Relaxed structures from a DFT study of Co at the (10-12)[1-210] symmetric tilt grain boundary in hcp Ru

They can include metastable forms and reference structures, such as a clean host or a free molecule. Learned potentials proposed many of the starting structures, and made any amorphous part.

A periodic cell (CoRu127, net moment 1.6 μB), relaxed in r2SCAN with the first 24 atoms held:
128
Lattice="5.4082 6.3328 0 -5.4082 6.3328 0 0 0 25.3881" pbc="T T T"
Ru 0 1.257 0
Ru -2.704 3.847 0
Ru 0 3.847 0
Ru 2.704 3.847 0
Ru -2.704 7.59 0
Ru 0 7.59 0
Ru 2.704 7.59 0
Ru 0 10.18 0
Ru -4.056 5.699 1.309
Ru -1.352 5.699 1.309
Ru 1.352 5.699 1.309
Ru 4.056 5.699 1.309
Ru -1.352 2.967 1.952
Ru 1.352 2.968 1.952
Ru -1.352 9.3 1.952
Ru 1.352 9.3 1.952
Ru -1.352 2.967 23.436
Ru 1.352 2.968 23.436
Ru -1.352 9.3 23.436
Ru 1.352 9.3 23.436
Ru -4.056 5.699 24.079
Ru -1.352 5.699 24.079
Ru 1.352 5.699 24.079
Ru 4.056 5.699 24.079
Ru 0.001 0.97 2.925
Ru -2.704 7.303 2.926
Ru 0 7.303 2.925
Ru 2.705 7.303 2.925
Ru -2.704 4.721 3.45
Ru 0.001 4.722 3.45
Ru 0 11.055 3.45
Ru 2.705 4.722 3.451
Ru -1.352 2.732 4.535
Ru 1.352 2.731 4.538
Ru -1.353 9.064 4.538
Ru 1.351 9.065 4.535
Ru -4.056 6.474 5.032
Ru -1.351 6.475 5.032
Ru 1.353 6.476 5.032
Ru 4.056 6.476 5.032
Ru -2.703 4.462 6.083
Ru 0.002 4.461 6.086
Ru 2.705 4.458 6.092
Ru 0 10.794 6.086
Ru 0.001 1.863 6.63
Ru -2.703 8.195 6.633
Ru 0.001 8.196 6.63
Ru 2.705 8.193 6.628
Ru -4.058 6.183 7.678
Ru -1.348 6.183 7.678
Ru 1.351 6.181 7.683
Ru 4.06 6.181 7.683
Ru -1.349 3.591 8.172
Ru 1.353 3.594 8.187
Ru -1.348 9.927 8.187
Ru 1.354 9.924 8.172
Ru 0.003 1.598 9.267
Ru -2.702 7.933 9.27
Ru 0.001 7.931 9.267
Ru 2.706 7.93 9.255
Ru 2.706 5.349 9.791
Ru -2.702 5.358 9.785
Ru 0.001 5.351 9.798
Ru 0.002 11.684 9.797
Ru -1.359 3.361 10.745
Ru 1.361 9.694 10.744
Ru 1.382 3.352 10.783
Ru -1.379 9.683 10.783
Ru -4.043 6.981 11.387
Ru -1.359 6.982 11.387
Ru 1.361 6.961 11.388
Ru 4.054 6.961 11.388
Ru -0.011 2.481 12.694
Ru 2.708 5.015 12.691
Ru -2.7 5.073 12.691
Ru 0.006 5.074 12.693
Co -2.702 8.774 12.695
Ru 0.018 8.814 12.695
Ru 2.706 8.811 12.694
Ru 0.002 11.407 12.694
Ru -4.044 6.979 14
Ru -1.359 6.98 14
Ru 1.36 6.959 13.999
Ru 4.053 6.96 13.999
Ru -1.358 3.363 14.643
Ru 1.382 3.353 14.606
Ru -1.378 9.686 14.605
Ru 1.363 9.696 14.643
Ru 2.706 5.35 15.599
Ru -2.702 5.359 15.606
Ru 0.001 5.351 15.592
Ru 0.003 11.684 15.592
Ru 0.003 1.599 16.119
Ru -2.702 7.934 16.117
Ru 0.001 7.932 16.119
Ru 2.706 7.931 16.131
Ru -1.35 3.591 17.216
Ru 1.352 3.594 17.201
Ru -1.349 9.927 17.202
Ru 1.353 9.924 17.216
Ru -4.057 6.185 17.711
Ru -1.348 6.185 17.71
Ru 1.352 6.184 17.706
Ru 4.06 6.183 17.705
Ru 0.002 1.864 18.759
Ru -2.703 8.195 18.756
Ru 0.001 8.197 18.759
Ru 2.706 8.193 18.761
Ru -2.703 4.463 19.304
Ru 0.002 4.461 19.301
Ru 2.705 4.458 19.295
Ru -0.001 10.794 19.301
Ru -4.056 6.473 20.355
Ru -1.351 6.473 20.355
Ru 1.353 6.474 20.356
Ru 4.057 6.474 20.356
Ru 1.353 2.732 20.85
Ru -1.351 2.733 20.852
Ru -1.351 9.065 20.85
Ru 1.353 9.066 20.852
Ru -2.703 4.721 21.939
Ru 0.001 4.722 21.94
Ru 2.705 4.722 21.938
Ru 0.001 11.055 21.94
Ru 0 0.97 22.461
Ru -2.704 7.303 22.46
Ru 0 7.303 22.461
Ru 2.705 7.303 22.461

A periodic cell (CoRu127, net moment 1.6 μB), relaxed in r2SCAN with the first 24 atoms held:
128
Lattice="5.4082 6.3328 0 -5.4082 6.3328 0 0 0 25.3881" pbc="T T T"
Ru 0 1.257 0
Ru -2.704 3.847 0
Ru 0 3.847 0
Ru 2.704 3.847 0
Ru -2.704 7.59 0
Ru 0 7.59 0
Ru 2.704 7.59 0
Ru 0 10.18 0
Ru -4.056 5.699 1.309
Ru -1.352 5.699 1.309
Ru 1.352 5.699 1.309
Ru 4.056 5.699 1.309
Ru -1.352 2.967 1.952
Ru 1.352 2.968 1.952
Ru -1.352 9.3 1.952
Ru 1.352 9.3 1.952
Ru -1.352 2.967 23.436
Ru 1.352 2.968 23.436
Ru -1.352 9.3 23.436
Ru 1.352 9.3 23.436
Ru -4.056 5.699 24.079
Ru -1.352 5.699 24.079
Ru 1.352 5.699 24.079
Ru 4.056 5.699 24.079
Ru 0 0.972 2.922
Ru -2.704 7.304 2.923
Ru 0.001 7.304 2.923
Ru 2.704 7.304 2.922
Ru -2.704 4.724 3.445
Ru 0.001 4.724 3.445
Ru 2.704 4.723 3.447
Ru 0.001 11.056 3.447
Ru -1.352 2.73 4.535
Ru 1.352 2.733 4.534
Ru -1.352 9.063 4.536
Ru 1.352 9.066 4.534
Ru -4.056 6.473 5.034
Ru -1.351 6.473 5.027
Ru 1.353 6.473 5.034
Ru 4.057 6.474 5.029
Ru -2.703 4.462 6.078
Ru 0.001 4.461 6.078
Ru 2.708 4.459 6.079
Ru -0.001 10.792 6.079
Ru 0 1.862 6.622
Ru -2.701 8.195 6.625
Ru -0.001 8.195 6.625
Ru 2.706 8.195 6.622
Ru -4.052 6.189 7.687
Ru -1.35 6.18 7.67
Ru 1.351 6.189 7.687
Ru 4.058 6.174 7.679
Ru -1.35 3.589 8.163
Ru 1.355 3.591 8.167
Ru -1.35 9.932 8.178
Ru 1.354 9.924 8.167
Ru 0.002 1.595 9.254
Ru -2.699 7.937 9.26
Ru -0.001 7.937 9.261
Ru 2.707 7.928 9.253
Ru 2.723 5.34 9.78
Ru -2.696 5.354 9.777
Ru -0.004 5.354 9.777
Ru -0.015 11.673 9.78
Ru -1.35 3.356 10.732
Ru 1.361 3.364 10.74
Co -1.35 9.685 10.704
Ru 1.345 9.696 10.741
Ru -1.349 6.945 11.4
Ru 4.06 6.947 11.389
Ru -4.055 6.955 11.381
Ru 1.358 6.955 11.382
Ru -2.669 8.825 12.646
Ru -0.028 8.825 12.646
Ru -0.013 2.482 12.685
Ru -2.699 5.068 12.695
Ru 0.003 5.068 12.696
Ru 2.705 5.081 12.709
Ru 2.724 8.815 12.685
Ru 0.008 11.413 12.71
Ru -4.047 6.978 13.992
Ru -1.35 6.968 14
Ru 1.349 6.978 13.992
Ru 4.059 6.968 14.002
Ru -1.349 3.36 14.642
Ru 1.361 3.351 14.624
Ru -1.349 9.688 14.628
Ru 1.348 9.684 14.624
Ru -2.707 5.352 15.605
Ru 0.007 5.352 15.605
Ru 2.704 5.353 15.605
Ru 0.005 11.685 15.604
Ru 0.004 1.602 16.132
Ru -2.702 7.936 16.129
Ru 0.001 7.936 16.129
Ru 2.704 7.935 16.132
Ru -1.351 3.593 17.218
Ru 1.354 3.596 17.214
Ru -1.351 9.93 17.216
Ru 1.353 9.929 17.214
Ru -4.054 6.186 17.712
Ru -1.35 6.185 17.711
Ru 1.353 6.186 17.712
Ru 4.058 6.188 17.71
Ru 0.002 1.864 18.765
Ru -2.702 8.196 18.765
Ru 0.001 8.197 18.765
Ru 2.706 8.197 18.765
Ru -2.704 4.463 19.306
Ru 0.001 4.463 19.306
Ru 2.705 4.462 19.305
Ru 0.002 10.795 19.305
Ru -4.055 6.474 20.358
Ru -1.351 6.473 20.357
Ru 1.353 6.474 20.358
Ru 4.057 6.473 20.357
Ru -1.351 2.733 20.854
Ru 1.353 2.733 20.854
Ru -1.351 9.066 20.853
Ru 1.353 9.066 20.854
Ru -2.703 4.724 21.942
Ru 0.001 4.724 21.942
Ru 2.705 4.724 21.942
Ru 0.001 11.057 21.942
Ru 0 0.972 22.463
Ru -2.704 7.305 22.464
Ru 0 7.304 22.463
Ru 2.705 7.304 22.463

A periodic cell (CoRu127, net moment 1.8 μB), relaxed in r2SCAN with the first 24 atoms held:
128
Lattice="5.4082 6.3328 0 -5.4082 6.3328 0 0 0 25.3881" pbc="T T T"
Ru 0 1.257 0
Ru -2.704 3.847 0
Ru 0 3.847 0
Ru 2.704 3.847 0
Ru -2.704 7.59 0
Ru 0 7.59 0
Ru 2.704 7.59 0
Ru 0 10.18 0
Ru -4.056 5.699 1.309
Ru -1.352 5.699 1.309
Ru 1.352 5.699 1.309
Ru 4.056 5.699 1.309
Ru -1.352 2.967 1.952
Ru 1.352 2.968 1.952
Ru -1.352 9.3 1.952
Ru 1.352 9.3 1.952
Ru -1.352 2.967 23.436
Ru 1.352 2.968 23.436
Ru -1.352 9.3 23.436
Ru 1.352 9.3 23.436
Ru -4.056 5.699 24.079
Ru -1.352 5.699 24.079
Ru 1.352 5.699 24.079
Ru 4.056 5.699 24.079
Ru 0.001 0.975 2.92
Ru -2.704 7.306 2.922
Ru 0.001 7.306 2.922
Ru 2.704 7.307 2.921
Ru -2.704 4.727 3.446
Ru 0.001 4.727 3.446
Ru 2.705 4.727 3.446
Ru 0 11.06 3.446
Ru -1.352 2.738 4.533
Ru 1.353 2.737 4.535
Ru -1.352 9.069 4.539
Ru 1.351 9.07 4.535
Ru -4.056 6.482 5.028
Ru -1.351 6.483 5.031
Ru 1.353 6.482 5.028
Ru 4.057 6.478 5.028
Ru -2.703 4.47 6.079
Ru 0 4.47 6.079
Ru 2.703 4.468 6.08
Ru 0.004 10.8 6.08
Ru 0.002 1.871 6.623
Ru -2.703 8.202 6.63
Ru 0.001 8.202 6.63
Ru 2.704 8.204 6.623
Ru -4.054 6.19 7.676
Ru -1.351 6.19 7.677
Ru 1.352 6.19 7.676
Ru 4.058 6.192 7.671
Ru -1.35 3.598 8.168
Ru 1.349 3.606 8.177
Ru -1.35 9.935 8.171
Ru 1.359 9.939 8.177
Ru 0.001 1.608 9.255
Ru 2.706 7.941 9.256
Ru -2.69 7.952 9.271
Ru -0.011 7.952 9.271
Ru -2.695 5.371 9.788
Ru -0.006 5.371 9.788
Ru 2.704 5.365 9.768
Ru 0.004 11.698 9.767
Ru -1.351 3.378 10.741
Ru -1.351 9.718 10.734
Ru 1.351 3.368 10.751
Ru 1.355 9.701 10.751
Co -1.349 6.94 11.368
Ru -4.057 6.95 11.386
Ru 1.358 6.95 11.386
Ru 4.059 6.954 11.392
Ru -0.01 2.47 12.688
Ru 2.708 5.049 12.691
Ru -2.689 5.054 12.699
Ru -0.008 5.054 12.698
Ru -2.676 8.771 12.664
Ru -0.021 8.771 12.664
Ru 2.72 8.803 12.688
Ru 0.003 11.381 12.692
Ru -4.051 6.945 13.997
Ru 1.351 6.945 13.997
Ru -1.35 6.968 14.005
Ru 4.058 6.953 14.007
Ru -1.35 3.345 14.644
Ru 1.363 3.352 14.616
Ru -1.35 9.666 14.629
Ru 1.346 9.684 14.616
Ru -2.704 5.34 15.608
Ru 0.004 5.34 15.608
Ru 2.707 5.341 15.606
Ru 0.001 11.673 15.606
Ru 0.004 1.59 16.129
Ru -2.701 7.924 16.13
Ru 0 7.923 16.131
Ru 2.704 7.923 16.129
Ru -1.351 3.58 17.22
Ru 1.353 3.583 17.207
Ru -1.351 9.919 17.216
Ru 1.353 9.915 17.207
Ru -4.056 6.177 17.712
Ru -1.351 6.174 17.712
Ru 1.355 6.178 17.713
Ru 4.058 6.176 17.709
Ru 0.002 1.856 18.765
Ru -2.703 8.188 18.764
Ru 0.002 8.189 18.765
Ru 2.705 8.189 18.765
Ru -2.704 4.456 19.305
Ru 0.002 4.456 19.305
Ru 2.705 4.455 19.305
Ru 0.001 10.788 19.305
Ru -4.055 6.468 20.358
Ru -1.351 6.468 20.358
Ru 1.353 6.468 20.358
Ru 4.057 6.47 20.359
Ru -1.351 2.728 20.852
Ru 1.354 2.728 20.853
Ru -1.351 9.061 20.853
Ru 1.352 9.061 20.853
Ru -2.704 4.72 21.942
Ru 0.001 4.72 21.942
Ru 2.705 4.72 21.942
Ru 0.001 11.053 21.942
Ru 0 0.97 22.463
Ru -2.703 7.302 22.463
Ru 0 7.302 22.463
Ru 2.705 7.303 22.463

A periodic cell (CoRu127, net moment 1.7 μB), relaxed in r2SCAN with the first 24 atoms held:
128
Lattice="5.4082 6.3328 0 -5.4082 6.3328 0 0 0 25.3881" pbc="T T T"
Ru 0 1.257 0
Ru -2.704 3.847 0
Ru 0 3.847 0
Ru 2.704 3.847 0
Ru -2.704 7.59 0
Ru 0 7.59 0
Ru 2.704 7.59 0
Ru 0 10.18 0
Ru -4.056 5.699 1.309
Ru -1.352 5.699 1.309
Ru 1.352 5.699 1.309
Ru 4.056 5.699 1.309
Ru -1.352 2.967 1.952
Ru 1.352 2.968 1.952
Ru -1.352 9.3 1.952
Ru 1.352 9.3 1.952
Ru -1.352 2.967 23.436
Ru 1.352 2.968 23.436
Ru -1.352 9.3 23.436
Ru 1.352 9.3 23.436
Ru -4.056 5.699 24.079
Ru -1.352 5.699 24.079
Ru 1.352 5.699 24.079
Ru 4.056 5.699 24.079
Ru 0 0.972 2.922
Ru -2.704 7.306 2.919
Ru 0.001 7.304 2.922
Ru 2.704 7.303 2.927
Ru -2.704 4.721 3.45
Ru -0.001 4.726 3.446
Ru 2.705 4.726 3.45
Ru 0.002 11.059 3.446
Ru -1.35 2.734 4.535
Ru 1.352 2.736 4.533
Ru -1.352 9.069 4.533
Ru 1.35 9.067 4.534
Ru -4.056 6.48 5.026
Ru -1.351 6.48 5.026
Ru 1.351 6.477 5.03
Ru 4.058 6.477 5.03
Ru -2.703 4.466 6.075
Ru -0.001 4.464 6.081
Ru 2.705 4.467 6.08
Ru 0.002 10.797 6.081
Ru 0.007 1.875 6.628
Ru -2.703 8.202 6.624
Ru -0.004 8.207 6.628
Ru 2.706 8.195 6.626
Ru -4.05 6.188 7.671
Ru -1.355 6.188 7.67
Ru 1.362 6.195 7.676
Ru 4.049 6.195 7.676
Ru -1.352 3.595 8.164
Ru 1.356 3.603 8.171
Ru -1.351 9.936 8.171
Ru 1.357 9.928 8.164
Ru 2.706 7.917 9.24
Ru 0.003 1.606 9.26
Ru -2.702 7.946 9.253
Ru 0.001 7.939 9.26
Co 2.706 5.362 9.743
Ru -2.702 5.359 9.776
Ru -0.001 5.361 9.77
Ru 0.005 11.693 9.771
Ru -1.356 3.36 10.739
Ru 1.374 3.41 10.747
Ru -1.371 9.743 10.747
Ru 1.359 9.692 10.738
Ru 1.364 6.936 11.368
Ru 4.05 6.936 11.368
Ru -4.049 6.959 11.387
Ru -1.354 6.959 11.387
Ru -0.002 2.465 12.671
Ru 2.708 5.046 12.749
Ru -2.7 5.063 12.688
Ru 0.005 5.056 12.69
Ru -2.701 8.808 12.688
Ru 0.008 8.798 12.67
Ru 2.707 8.8 12.685
Ru 0.003 11.389 12.69
Ru -4.054 6.957 14.005
Ru -1.35 6.956 14.005
Ru 1.351 6.958 13.998
Ru 4.061 6.958 13.998
Ru -1.349 3.347 14.635
Ru 1.35 3.345 14.637
Ru -1.345 9.677 14.637
Ru 1.353 9.68 14.635
Ru -2.702 5.344 15.609
Ru 0.001 5.345 15.608
Ru 2.706 5.34 15.598
Ru 0.002 11.677 15.608
Ru -0.001 1.591 16.131
Ru -2.702 7.924 16.133
Ru 0.004 7.924 16.131
Ru 2.706 7.927 16.132
Ru -1.35 3.587 17.218
Ru 1.353 3.585 17.218
Ru -1.351 9.918 17.218
Ru 1.353 9.919 17.218
Ru -4.055 6.179 17.714
Ru -1.351 6.179 17.715
Ru 1.354 6.178 17.714
Ru 4.057 6.177 17.714
Ru 0.002 1.858 18.767
Ru -2.703 8.191 18.767
Ru 0.001 8.19 18.767
Ru 2.706 8.19 18.766
Ru -2.703 4.457 19.307
Ru 0.001 4.456 19.306
Ru 2.705 4.458 19.307
Ru 0 10.789 19.306
Ru -4.056 6.469 20.359
Ru -1.351 6.47 20.359
Ru 1.353 6.47 20.359
Ru 4.057 6.47 20.359
Ru -1.351 2.729 20.854
Ru 1.353 2.729 20.855
Ru -1.351 9.062 20.855
Ru 1.353 9.062 20.854
Ru -2.704 4.721 21.942
Ru 0 4.721 21.943
Ru 2.705 4.721 21.943
Ru 0.001 11.054 21.943
Ru 0.001 0.97 22.464
Ru -2.704 7.303 22.464
Ru 0 7.302 22.464
Ru 2.704 7.303 22.464

A periodic cell (CoRu127, net moment 1.6 μB), relaxed in r2SCAN with the first 24 atoms held:
128
Lattice="5.4082 6.3328 0 -5.4082 6.3328 0 0 0 25.3881" pbc="T T T"
Ru 0 1.257 0
Ru -2.704 3.847 0
Ru 0 3.847 0
Ru 2.704 3.847 0
Ru -2.704 7.59 0
Ru 0 7.59 0
Ru 2.704 7.59 0
Ru 0 10.18 0
Ru -4.056 5.699 1.309
Ru -1.352 5.699 1.309
Ru 1.352 5.699 1.309
Ru 4.056 5.699 1.309
Ru -1.352 2.967 1.952
Ru 1.352 2.968 1.952
Ru -1.352 9.3 1.952
Ru 1.352 9.3 1.952
Ru -1.352 2.967 23.436
Ru 1.352 2.968 23.436
Ru -1.352 9.3 23.436
Ru 1.352 9.3 23.436
Ru -4.056 5.699 24.079
Ru -1.352 5.699 24.079
Ru 1.352 5.699 24.079
Ru 4.056 5.699 24.079
Ru 0 0.972 2.92
Ru -2.704 7.303 2.924
Ru 0 7.304 2.92
Ru 2.705 7.302 2.924
Ru -2.704 4.723 3.445
Ru 2.705 4.722 3.447
Ru 0 4.721 3.453
Ru 0 11.054 3.453
Ru -1.353 2.732 4.532
Ru 1.355 2.731 4.534
Ru -1.355 9.064 4.533
Ru 1.352 9.065 4.533
Ru -4.055 6.474 5.026
Ru -1.352 6.474 5.026
Ru 1.353 6.476 5.024
Ru 4.057 6.476 5.024
Ru -2.703 4.46 6.078
Ru -0.004 4.469 6.085
Ru 2.705 4.458 6.078
Ru 0.005 10.802 6.085
Ru 0.001 1.863 6.623
Ru -2.702 8.206 6.633
Ru 0.001 8.195 6.623
Ru 2.705 8.192 6.621
Ru -4.051 6.187 7.678
Ru -1.354 6.187 7.678
Ru 1.354 6.179 7.67
Ru 4.057 6.179 7.67
Ru -1.351 3.591 8.164
Ru 1.368 3.583 8.154
Ru -1.364 9.916 8.155
Ru 1.355 9.923 8.164
Ru 0.015 1.598 9.247
Co -2.702 7.934 9.245
Ru -0.012 7.93 9.247
Ru 2.706 7.93 9.247
Ru 2.705 5.348 9.775
Ru -2.703 5.376 9.786
Ru 0.002 5.351 9.776
Ru 0.002 11.685 9.775
Ru 1.364 3.345 10.724
Ru -1.358 3.364 10.739
Ru -1.362 9.679 10.724
Ru 1.36 9.696 10.739
Ru -4.049 6.952 11.379
Ru -1.353 6.952 11.379
Ru 1.357 6.962 11.377
Ru 4.057 6.962 11.377
Ru 0.005 2.478 12.681
Ru -2.7 5.061 12.68
Ru 0.007 5.068 12.668
Ru 2.708 5.067 12.69
Ru -2.701 8.81 12.682
Ru 0.001 8.811 12.682
Ru 2.707 8.808 12.691
Ru 0.001 11.401 12.669
Ru -4.055 6.955 13.997
Ru -1.348 6.955 13.997
Ru 1.352 6.957 13.997
Ru 4.061 6.957 13.996
Ru -1.348 3.357 14.639
Ru 1.355 3.356 14.638
Ru -1.351 9.688 14.638
Ru 1.353 9.689 14.639
Ru -2.702 5.352 15.611
Ru 0.002 5.353 15.611
Ru 2.706 5.352 15.61
Ru 0.002 11.685 15.61
Ru 0.002 1.601 16.13
Ru -2.703 7.932 16.128
Ru 0.002 7.933 16.13
Ru 2.706 7.934 16.13
Ru -1.351 3.591 17.221
Ru 1.353 3.591 17.22
Ru -1.351 9.924 17.221
Ru 1.353 9.924 17.221
Ru -4.055 6.183 17.714
Ru -1.351 6.183 17.715
Ru 1.354 6.184 17.715
Ru 4.058 6.183 17.715
Ru 0.002 1.862 18.766
Ru -2.702 8.194 18.765
Ru 0.001 8.194 18.766
Ru 2.706 8.194 18.766
Ru -2.703 4.462 19.308
Ru 0.001 4.461 19.308
Ru 2.705 4.462 19.308
Ru 0.001 10.794 19.308
Ru -4.055 6.473 20.36
Ru -1.351 6.473 20.36
Ru 1.353 6.473 20.36
Ru 4.057 6.473 20.36
Ru -1.351 2.732 20.855
Ru 1.353 2.732 20.854
Ru -1.351 9.065 20.855
Ru 1.353 9.065 20.855
Ru -2.703 4.723 21.944
Ru 0.001 4.723 21.944
Ru 2.705 4.723 21.944
Ru 0.001 11.056 21.944
Ru 0.001 0.971 22.464
Ru -2.704 7.304 22.465
Ru 0 7.304 22.464
Ru 2.704 7.304 22.465

A periodic cell (CoRu127, net moment 1.7 μB), relaxed in r2SCAN with the first 24 atoms held:
128
Lattice="5.4082 6.3328 0 -5.4082 6.3328 0 0 0 25.3881" pbc="T T T"
Ru 0 1.257 0
Ru -2.704 3.847 0
Ru 0 3.847 0
Ru 2.704 3.847 0
Ru -2.704 7.59 0
Ru 0 7.59 0
Ru 2.704 7.59 0
Ru 0 10.18 0
Ru -4.056 5.699 1.309
Ru -1.352 5.699 1.309
Ru 1.352 5.699 1.309
Ru 4.056 5.699 1.309
Ru -1.352 2.967 1.952
Ru 1.352 2.968 1.952
Ru -1.352 9.3 1.952
Ru 1.352 9.3 1.952
Ru -1.352 2.967 23.436
Ru 1.352 2.968 23.436
Ru -1.352 9.3 23.436
Ru 1.352 9.3 23.436
Ru -4.056 5.699 24.079
Ru -1.352 5.699 24.079
Ru 1.352 5.699 24.079
Ru 4.056 5.699 24.079
Ru 0 0.971 2.921
Ru -2.704 7.303 2.922
Ru 0 7.304 2.921
Ru 2.704 7.304 2.92
Ru -2.704 4.724 3.445
Ru 0 4.724 3.445
Ru 2.705 4.723 3.445
Ru 0.001 11.056 3.444
Ru -1.352 2.733 4.53
Ru 1.351 2.733 4.532
Ru -1.351 9.066 4.532
Ru 1.352 9.067 4.53
Ru -4.056 6.476 5.025
Ru -1.352 6.476 5.025
Ru 1.352 6.475 5.025
Ru 4.057 6.475 5.025
Ru -2.703 4.46 6.079
Ru 0 4.462 6.075
Ru 2.705 4.462 6.076
Ru 0.002 10.795 6.075
Ru 0.001 1.861 6.625
Ru -2.703 8.195 6.622
Ru 0.001 8.194 6.625
Ru 2.705 8.196 6.621
Ru -4.055 6.183 7.673
Ru -1.352 6.183 7.672
Ru 1.352 6.184 7.667
Ru 4.058 6.184 7.667
Ru -1.35 3.592 8.164
Ru 1.354 3.592 8.161
Ru -1.35 9.925 8.161
Ru 1.354 9.925 8.164
Ru 0.003 1.602 9.261
Ru -2.702 7.929 9.254
Ru 0 7.935 9.261
Ru 2.706 7.929 9.251
Ru -2.702 5.349 9.781
Ru 0.001 5.356 9.78
Ru 2.706 5.361 9.764
Ru 0.001 11.688 9.78
Ru -1.351 3.36 10.745
Ru 1.353 3.363 10.743
Ru -1.35 9.695 10.743
Ru 1.353 9.693 10.744
Ru -4.05 6.961 11.387
Ru -1.353 6.961 11.387
Ru 1.365 6.963 11.373
Ru 4.047 6.964 11.373
Ru 0.004 2.474 12.695
Ru -2.701 5.064 12.691
Ru 0.031 5.054 12.69
Co 2.707 5.053 12.693
Ru -2.702 8.838 12.695
Ru 0.003 8.806 12.695
Ru 2.706 8.808 12.694
Ru -0.025 11.387 12.691
Ru -4.051 6.959 14
Ru -1.354 6.959 14
Ru 1.364 6.96 14.013
Ru 4.047 6.961 14.013
Ru -1.35 3.361 14.643
Ru 1.354 3.364 14.645
Ru -1.35 9.696 14.645
Ru 1.354 9.694 14.644
Ru -2.702 5.35 15.609
Ru 0.002 5.356 15.611
Ru 2.706 5.362 15.626
Ru 0.001 11.689 15.611
Ru 0.003 1.602 16.125
Ru -2.702 7.931 16.132
Ru 0 7.935 16.124
Ru 2.706 7.93 16.135
Ru -1.351 3.592 17.225
Ru 1.353 3.592 17.227
Ru -1.351 9.925 17.227
Ru 1.353 9.925 17.225
Ru -4.055 6.185 17.716
Ru -1.351 6.185 17.716
Ru 1.353 6.186 17.721
Ru 4.058 6.186 17.721
Ru 0.001 1.861 18.764
Ru -2.702 8.195 18.767
Ru 0.001 8.194 18.764
Ru 2.705 8.196 18.768
Ru -2.703 4.46 19.308
Ru 0 4.463 19.311
Ru 2.705 4.462 19.311
Ru 0.002 10.796 19.311
Ru -4.055 6.475 20.363
Ru -1.351 6.475 20.362
Ru 1.353 6.474 20.363
Ru 4.057 6.474 20.363
Ru -1.351 2.734 20.857
Ru 1.353 2.733 20.855
Ru -1.35 9.066 20.855
Ru 1.353 9.067 20.857
Ru -2.703 4.724 21.944
Ru 0.001 4.724 21.944
Ru 2.705 4.723 21.944
Ru 0.001 11.057 21.945
Ru 0 0.971 22.465
Ru -2.704 7.304 22.464
Ru 0 7.304 22.465
Ru 2.704 7.304 22.466

A slab (CoRu127, net moment 1.7 μB), relaxed in r2SCAN with the first 24 atoms held:
128
Lattice="5.4082 6.3328 0 -5.4082 6.3328 0 0 0 37.48" pbc="T T F"
Ru -1.355 2.979 18.369
Ru 1.349 2.979 18.369
Ru -1.355 9.312 18.369
Ru 1.349 9.312 18.369
Ru -4.059 5.704 19.002
Ru -1.355 5.704 19.002
Ru 1.349 5.704 19.002
Ru 4.053 5.704 19.002
Ru -0.003 1.263 20.306
Ru -2.707 3.853 20.322
Ru -0.003 3.853 20.322
Ru 2.701 3.853 20.322
Ru -2.707 7.596 20.306
Ru -0.003 7.596 20.306
Ru 2.701 7.596 20.306
Ru -0.003 10.186 20.322
Ru -4.059 5.711 21.623
Ru -1.355 5.711 21.623
Ru 1.349 5.712 21.623
Ru 4.053 5.711 21.623
Ru -1.355 2.977 22.276
Ru 1.349 2.977 22.276
Ru -1.355 9.31 22.276
Ru 1.349 9.31 22.276
Ru -4.052 6.807 6.513
Ru -1.357 6.806 6.513
Ru 1.347 6.791 6.488
Ru 4.061 6.79 6.488
Ru 2.704 8.77 7.449
Ru 0.009 2.439 7.451
Co -2.703 8.78 7.499
Ru -0.01 8.772 7.451
Ru -2.705 5.081 7.938
Ru -0.009 5.087 7.902
Ru 2.703 5.083 7.925
Ru 0.009 11.42 7.902
Ru 1.345 7.067 8.945
Ru 4.061 7.067 8.945
Ru -4.058 7.056 8.979
Ru -1.352 7.056 8.979
Ru -1.357 3.336 9.516
Ru 1.367 3.33 9.509
Ru -1.368 9.663 9.509
Ru 1.356 9.668 9.516
Ru -0.003 5.335 10.54
Ru 2.703 5.322 10.537
Ru 0.001 11.667 10.54
Ru -2.705 5.329 10.55
Ru -0.003 1.597 11.077
Ru -2.705 7.929 11.075
Ru 0 7.93 11.077
Ru 2.703 7.928 11.076
Ru -1.352 3.612 12.142
Ru 1.349 3.614 12.138
Ru -1.352 9.947 12.138
Ru 1.348 9.945 12.142
Ru -4.059 6.195 12.65
Ru -1.352 6.195 12.649
Ru 1.35 6.195 12.643
Ru 4.055 6.195 12.643
Ru -0.003 1.874 13.701
Ru -2.706 8.204 13.697
Ru -0.001 8.207 13.701
Ru 2.702 8.203 13.697
Ru -2.706 4.469 14.236
Ru -0.001 4.467 14.235
Ru 2.702 4.464 14.231
Ru -0.003 10.8 14.235
Ru -4.058 6.483 15.286
Ru -1.355 6.483 15.286
Ru 1.35 6.483 15.287
Ru 4.053 6.483 15.286
Ru -1.355 2.739 15.787
Ru 1.35 2.739 15.786
Ru -1.355 9.072 15.786
Ru 1.35 9.072 15.787
Ru -2.706 4.728 16.862
Ru -0.002 4.73 16.863
Ru 2.702 4.73 16.862
Ru -0.002 11.063 16.863
Ru -0.003 0.98 17.397
Ru -2.707 7.313 17.398
Ru -0.003 7.313 17.398
Ru 2.701 7.312 17.397
Ru -0.003 0.98 23.232
Ru -2.707 7.313 23.232
Ru -0.003 7.313 23.232
Ru 2.701 7.313 23.232
Ru -2.706 4.73 23.767
Ru -0.002 4.73 23.767
Ru 2.702 4.73 23.767
Ru -0.002 11.063 23.767
Ru -1.355 2.742 24.86
Ru 1.35 2.742 24.86
Ru -1.354 9.075 24.86
Ru 1.35 9.075 24.86
Ru -4.058 6.49 25.331
Ru -1.354 6.49 25.331
Ru 1.35 6.49 25.331
Ru 4.054 6.49 25.331
Ru -2.707 4.472 26.396
Ru -0.002 4.472 26.396
Ru 2.702 4.472 26.396
Ru -0.002 10.805 26.396
Ru -0.002 1.861 26.943
Ru -2.706 8.193 26.943
Ru -0.002 8.193 26.943
Ru 2.702 8.193 26.943
Ru -4.057 6.204 27.969
Ru -1.353 6.204 27.969
Ru 1.351 6.204 27.969
Ru 4.055 6.204 27.969
Ru -1.355 3.608 28.525
Ru 1.349 3.608 28.525
Ru -1.355 9.941 28.525
Ru 1.349 9.941 28.525
Ru -0.002 1.621 29.577
Ru -2.706 7.954 29.576
Ru -0.002 7.954 29.576
Ru 2.702 7.954 29.576
Ru -2.705 5.312 30.032
Ru -0.001 5.313 30.032
Ru 2.703 5.313 30.031
Ru -0.001 11.645 30.032
Ru -1.354 3.325 30.986
Ru 1.35 3.325 30.986
Ru -1.354 9.658 30.986
Ru 1.35 9.657 30.986
